Relaxed crystal structures

ZrCo3B2 (R-3m), relaxed in PBE:
{"group": "R-3m", "cell": {"a": 8.406, "c": 9.037}, "sites": [["Zr", "3a", 0, 0, 0], ["Zr", "6c", 0, 0, 0.3301], ["Co", "9d", 0.5, 0, 0.5], ["Co", "18h", 0.1659, 0.8341, 0.5282], ["B", "18f", 0.3763, 0, 0]]}

Co3B (Pnma), relaxed in PBE:
{"group": "Pnma", "cell": {"a": 5.142, "b": 6.614, "c": 4.408}, "sites": [["Co", "8d", 0.1842, 0.0595, 0.3494], ["Co", "4c", 0.0245, 0.25, 0.8655], ["B", "4c", 0.8797, 0.25, 0.4385]]}

ZrCo5 (F-43m), relaxed in PBE:
{"group": "F-43m", "cell": {"a": 6.724}, "sites": [["Zr", "4a", 0, 0, 0], ["Co", "4c", 0.25, 0.25, 0.25], ["Co", "16e", 0.6241, 0.6241, 0.6241]]}

Zr2Co17 (R-3m), relaxed in PBE:
{"group": "R-3m", "cell": {"a": 8.171, "c": 11.965}, "sites": [["Zr", "6c", 0, 0, 0.3419], ["Co", "6c", 0, 0, 0.0995], ["Co", "9d", 0.5, 0, 0.5], ["Co", "18f", 0.2941, 0, 0], ["Co", "18h", 0.4989, 0.5011, 0.1504]]}

Zr2Co11 (R-3m), relaxed in PBE:
{"group": "R-3m", "cell": {"a": 4.795, "c": 24.946}, "sites": [["Zr", "6c", 0, 0, 0.0674], ["Co", "9e", 0.5, 0, 0], ["Co", "6c", 0, 0, 0.4114], ["Co", "6c", 0, 0, 0.2501], ["Co", "3b", 0, 0, 0.5], ["Co", "9d", 0.5, 0, 0.5]]}

ZrCo5 (P6/mmm), relaxed in PBE:
{"group": "P6/mmm", "cell": {"a": 4.759, "c": 3.965}, "sites": [["Zr", "1a", 0, 0, 0], ["Co", "2c", "1/3", "2/3", 0], ["Co", "3g", 0.5, 0, 0.5]]}
